Relaxed structures: P-3m1 Ag2F(10-10) on C2/m TiO(20-1)

3 cells of Ag2F(10-10) on 2 of TiO(20-1), with [1-213] along [1-12]; the film is strained by +2.9% and −1.2% in the plane and −1.2% along its normal. The learned potential PET-MAD placed the film on the substrate, for up to three pairs of terminations. DFT then relaxed up to 6 Å on each side of the interface, with the rest of the substrate held and the rest of the film rigid, and the same atoms of each slab alone.

The interface (30 Ag, 15 F, 30 O and 30 Ti atoms), relaxed in r2SCAN+rVV10:
105
Lattice="-2.0641 6.2722 0 -8.2565 0 0 0 0 38.4" pbc="T T F"
O -8.263 0.028 7.241
O -4.134 0.028 7.241
O -6.196 1.86 7.252
O -2.068 1.86 7.252
O -8.265 4.126 7.271
O -4.137 4.126 7.271
Ti -8.261 6.035 7.347
Ti -4.133 6.035 7.347
Ti -8.263 2.164 7.383
Ti -4.135 2.164 7.383
Ti -6.197 2.054 9.311
Ti -2.068 2.054 9.311
Ti -8.259 4.051 9.314
Ti -4.131 4.051 9.314
O -8.259 6.194 9.316
Ti -6.196 6.241 9.328
O -4.131 6.194 9.316
Ti -2.068 6.241 9.328
O -6.196 4.139 9.401
O -2.067 4.139 9.401
Ti -8.259 1.941 11.277
Ti -4.131 1.941 11.277
O -6.195 2.069 11.392
O -2.067 2.069 11.392
O -8.256 4.072 11.398
O -4.128 4.072 11.398
O -6.199 6.206 11.4
O -2.071 6.206 11.4
Ti -6.192 4.197 11.508
Ti -2.064 4.197 11.508
O -8.261 2.018 13.382
O -4.134 2.017 13.381
Ti -2.067 2.098 13.439
Ti -8.261 4.137 13.442
Ti -4.138 4.13 13.437
Ti -6.2 6.164 13.399
Ti -2.07 6.162 13.412
Ti -6.2 2.102 13.455
O -8.262 6.244 13.509
O -4.136 6.24 13.517
Ti -6.206 4.052 15.394
Ti -2.071 4.058 15.398
O -6.212 2.082 15.511
O -2.074 2.067 15.461
O -4.138 4.226 15.476
O -8.27 4.25 15.489
O -6.202 6.173 15.46
O -2.067 6.179 15.496
Ti -6.204 0.13 15.637
Ti -2.063 0.079 15.663
Ti -2.087 2.12 17.424
Ti -4.15 0.035 17.46
Ti -8.257 4.154 17.514
O -6.218 4.174 17.502
Ti -4.168 4.19 17.524
O -2.082 4.243 17.496
Ti -0.033 0.094 17.562
O -8.299 2.105 17.596
Ti -6.209 2.07 17.582
O -4.138 2.089 17.588
F -4.183 4.291 19.411
F -0.246 0.034 19.465
F -6.26 2.236 19.504
Ag -7.917 5.888 19.663
Ag -3.613 1.562 19.935
Ag -1.692 3.782 20.003
Ag -8.277 2.082 21.137
Ag -6.236 4.238 21.057
Ag -4.101 6.189 21.259
Ag -4.606 0.405 22.275
Ag -2.509 2.462 22.34
Ag -8.66 4.613 22.294
F -4.919 2.821 22.437
F -6.991 0.721 22.463
F -2.795 4.861 22.624
Ag -0.82 0.794 23.809
Ag -7.017 2.887 23.757
Ag -4.988 4.969 23.771
Ag -3.426 1.295 24.732
Ag -1.348 3.398 24.729
Ag -7.549 5.484 24.735
F -5.733 1.519 25.477
F -3.669 3.61 25.477
F -9.861 5.7 25.477
Ag -7.999 1.786 26.326
Ag -5.935 3.876 26.326
Ag -3.871 5.967 26.326
Ag -4.443 0.239 27.232
Ag -2.379 2.33 27.232
Ag -8.572 4.421 27.232
F -6.568 0.31 28.287
F -4.504 2.401 28.287
F -2.439 4.491 28.287
Ag -0.683 0.636 28.725
Ag -6.876 2.727 28.725
Ag -4.812 4.817 28.725
Ag -3.099 0.991 30.056
Ag -1.034 3.081 30.056
Ag -7.227 5.172 30.056
Ag -7.45 1.211 30.992
Ag -5.386 3.301 30.992
Ag -3.322 5.392 30.992
F -5.147 0.993 31.177
F -3.082 3.084 31.177
F -9.275 5.175 31.177

The strained slab of P-3m1 Ag2F(10-10) alone (30 Ag and 15 F atoms), relaxed in r2SCAN+rVV10:
45
Lattice="-2.0641 6.2722 0 -8.2565 0 0 0 0 25.6" pbc="T T F"
F -0.194 0.112 7.134
F -6.391 2.209 7.13
F -4.323 4.297 7.132
Ag -4.092 1.982 7.341
Ag -2.024 4.069 7.342
Ag -8.216 6.165 7.341
Ag -2.26 0.12 8.249
Ag -8.45 2.207 8.257
Ag -6.387 4.301 8.252
Ag -4.664 0.467 9.604
Ag -2.602 2.557 9.603
Ag -8.793 4.65 9.603
F -7.038 0.8 10.007
F -4.975 2.89 10.008
F -2.909 4.979 10.01
Ag -0.909 0.853 11.025
Ag -7.101 2.944 11.026
Ag -5.036 5.035 11.025
Ag -3.479 1.347 12.023
Ag -1.415 3.438 12.021
Ag -7.607 5.528 12.022
F -5.765 1.551 12.771
F -3.701 3.641 12.771
F -9.893 5.732 12.771
Ag -8.031 1.817 13.62
Ag -5.967 3.908 13.62
Ag -3.903 5.999 13.62
Ag -4.475 0.271 14.526
Ag -2.411 2.362 14.526
Ag -8.604 4.452 14.526
F -6.6 0.342 15.581
F -4.536 2.432 15.581
F -2.472 4.523 15.581
Ag -0.716 0.668 16.019
Ag -6.908 2.758 16.019
Ag -4.844 4.849 16.019
Ag -3.131 1.022 17.35
Ag -1.067 3.113 17.35
Ag -7.259 5.204 17.35
Ag -7.482 1.242 18.285
Ag -5.418 3.333 18.285
Ag -3.354 5.424 18.285
F -5.179 1.025 18.471
F -3.115 3.116 18.471
F -9.307 5.207 18.471

The interface (30 Ag, 15 F, 30 O and 30 Ti atoms), relaxed in r2SCAN+rVV10:
105
Lattice="-2.0641 6.2722 0 -8.2565 0 0 0 0 38.4" pbc="T T F"
O -8.265 1.949 7.091
O -4.137 1.949 7.091
O -6.2 4.112 7.074
O -2.071 4.112 7.074
Ti -6.204 2.026 7.42
Ti -2.076 2.026 7.42
Ti -6.205 6.131 7.402
Ti -2.076 6.131 7.402
Ti -8.264 4.067 7.48
Ti -4.135 4.067 7.48
Ti -8.257 2.046 9.323
Ti -4.128 2.046 9.323
Ti -8.261 6.106 9.274
Ti -4.133 6.106 9.274
O -6.192 1.974 9.418
O -2.064 1.974 9.418
O -8.267 4.082 9.413
O -4.139 4.082 9.413
O -6.197 6.196 9.413
O -2.069 6.196 9.413
Ti -8.256 4.036 11.438
Ti -4.128 4.036 11.438
O -8.256 6.154 11.407
O -4.128 6.154 11.407
Ti -6.199 1.984 11.459
Ti -2.07 1.984 11.459
O -6.193 4.091 11.528
O -2.065 4.091 11.528
Ti -6.191 6.209 11.472
Ti -2.063 6.209 11.472
Ti -8.261 1.888 13.371
Ti -4.132 1.886 13.374
O -6.196 2.094 13.498
O -2.068 2.096 13.501
O -8.261 4.021 13.495
O -4.133 4.024 13.501
O -6.189 6.192 13.504
O -2.075 6.196 13.505
Ti -6.193 4.21 13.648
Ti -2.072 4.215 13.637
O -8.261 2.027 15.485
O -4.13 2.033 15.487
Ti -6.196 2.122 15.592
Ti -2.067 2.163 15.593
Ti -8.272 4.134 15.552
Ti -4.133 4.129 15.564
Ti -6.208 6.184 15.55
Ti -2.062 6.175 15.555
O -8.272 6.253 15.614
O -4.131 6.263 15.661
O -2.091 2.041 17.628
O -6.184 2.054 17.637
Ti -6.211 3.996 17.623
Ti -2.007 3.981 17.647
O -8.244 4.318 17.59
O -4.138 4.307 17.571
O -6.173 6.102 17.604
O -2.111 6.069 17.564
Ti -6.139 0.15 17.662
Ti -2.112 0.166 17.729
F -6.123 4 19.603
F -4.185 6.236 19.609
F -8.28 1.869 20.01
Ag -3.656 3.56 20.041
Ag -9.938 5.738 20.099
Ag -5.951 1.579 20.166
Ag -6.232 6.088 21.11
Ag -8.234 3.947 21.159
Ag -2 1.844 21.297
Ag -4.487 2.282 22.444
Ag -2.457 4.346 22.441
Ag -6.551 0.14 22.472
F -4.889 4.756 22.518
F -6.872 2.612 22.697
F -0.679 0.471 22.79
Ag -2.825 0.549 23.886
Ag -8.992 2.655 23.892
Ag -6.919 4.729 23.886
Ag -5.391 1.056 24.868
Ag -3.321 3.146 24.867
Ag -9.518 5.234 24.863
F -7.695 1.272 25.612
F -5.631 3.363 25.612
F -3.567 5.454 25.612
Ag -1.705 1.539 26.461
Ag -7.898 3.63 26.461
Ag -5.833 5.721 26.461
Ag -4.342 2.084 27.366
Ag -2.277 4.174 27.366
Ag -8.47 6.265 27.366
F -0.274 0.064 28.422
F -6.466 2.154 28.422
F -4.402 4.245 28.422
Ag -2.646 0.39 28.859
Ag -8.838 2.48 28.859
Ag -6.774 4.571 28.859
Ag -5.061 0.744 30.19
Ag -2.997 2.835 30.19
Ag -9.189 4.926 30.19
Ag -1.156 0.964 31.126
Ag -7.349 3.055 31.126
Ag -5.284 5.146 31.126
F -7.109 0.747 31.312
F -5.045 2.837 31.312
F -2.981 4.928 31.312
